Relaxed surfaces of Hf3N3C2ScZr (Cmmm)

Miller indices refer to the conventional cell with roughly a = 4.6 Å, b = 22.9 Å, c = 4.6 Å. A slab's termination, or an adsorbate's site, needn't be the most stable one. Unless it was free, the lattice is the bulk crystal's, which may come from another functional.

A (010) slab (4 C, 6 Hf, 6 N, 2 Sc and 2 Zr atoms), relaxed in RPBE:
20
Lattice="4.6168 0 0 0 4.6258 0 0 0 24.2803" pbc="T T F"
N 2.308 0 7.527
N 0 2.313 7.528
Sc 0 0 7.598
Zr 2.308 2.313 7.616
C 0 0 9.829
C 2.308 2.313 9.783
Hf 2.308 0 9.855
Hf 0 2.313 9.856
Hf 0 0 12.14
N 2.308 0 12.14
N 0 2.313 12.14
Hf 2.308 2.313 12.14
Hf 2.308 0 14.425
Hf 0 2.313 14.424
C 0 0 14.452
C 2.308 2.313 14.497
Sc 0 0 16.682
Zr 2.308 2.313 16.665
N 2.308 0 16.753
N 0 2.313 16.753

A (010) slab with H added as an adsorbate (8 C, 1 H, 12 Hf, 12 N, 4 Sc and 4 Zr atoms), relaxed in RPBE with the first 24 atoms held:
41
Lattice="4.6168 4.6258 0 -4.6168 4.6258 0 0 0 24.2803" pbc="T T F"
Sc 0 0 6.348
N 0 2.313 6.278
N -2.308 4.626 6.277
Sc 0 4.626 6.348
N 2.308 4.626 6.277
N 0 6.939 6.278
Zr -2.308 2.313 6.366
Zr 2.308 2.313 6.366
C -2.308 2.313 8.533
C 2.308 2.313 8.533
C 0 0 8.579
Hf 0 2.313 8.606
Hf -2.308 4.626 8.605
C 0 4.626 8.579
Hf 2.308 4.626 8.605
Hf 0 6.939 8.606
Hf 0 0 10.89
Hf -2.308 2.313 10.89
N 0 2.313 10.89
Hf 2.308 2.313 10.89
N -2.308 4.626 10.89
Hf 0 4.626 10.89
N 2.308 4.626 10.89
N 0 6.939 10.89
C 0 0 13.203
C -2.308 2.313 13.235
Hf 0.02 2.313 13.209
C 2.308 2.313 13.229
Hf -2.308 4.646 13.21
C 0 4.626 13.203
Hf 2.308 4.606 13.209
Hf -0.02 6.939 13.209
Zr -2.309 2.313 15.407
Sc 0 -0.001 15.474
N -0.017 2.313 15.469
N -2.309 4.607 15.468
Sc 0 4.627 15.475
N 2.308 4.645 15.468
N 0.02 6.939 15.467
Zr 2.307 2.313 15.619
H -2.298 6.94 17.576

A (010) slab with H added as an adsorbate (8 C, 1 H, 12 Hf, 12 N, 4 Sc and 4 Zr atoms), relaxed in RPBE with the first 24 atoms held:
41
Lattice="4.6168 4.6258 0 -4.6168 4.6258 0 0 0 24.2803" pbc="T T F"
Sc 0 0 6.348
N 0 2.313 6.278
N -2.308 4.626 6.277
Sc 0 4.626 6.348
N 2.308 4.626 6.277
N 0 6.939 6.278
Zr -2.308 2.313 6.366
Zr 2.308 2.313 6.366
C -2.308 2.313 8.533
C 2.308 2.313 8.533
C 0 0 8.579
Hf 0 2.313 8.606
Hf -2.308 4.626 8.605
C 0 4.626 8.579
Hf 2.308 4.626 8.605
Hf 0 6.939 8.606
Hf 0 0 10.89
Hf -2.308 2.313 10.89
N 0 2.313 10.89
Hf 2.308 2.313 10.89
N -2.308 4.626 10.89
Hf 0 4.626 10.89
N 2.308 4.626 10.89
N 0 6.939 10.89
C 0 0 13.165
Hf 0 2.299 13.214
Hf -2.323 4.626 13.214
C 0 4.626 13.178
Hf 2.323 4.626 13.214
Hf 0 6.954 13.213
C -2.308 2.313 13.264
C 2.308 2.313 13.264
Zr -2.308 2.313 15.446
Zr 2.308 2.313 15.446
Sc 0 4.626 15.445
N 0 2.342 15.46
N -2.279 4.626 15.46
N 2.279 4.626 15.46
N 0 6.909 15.46
Sc 0 0.002 15.702
H 0 9.243 17.603
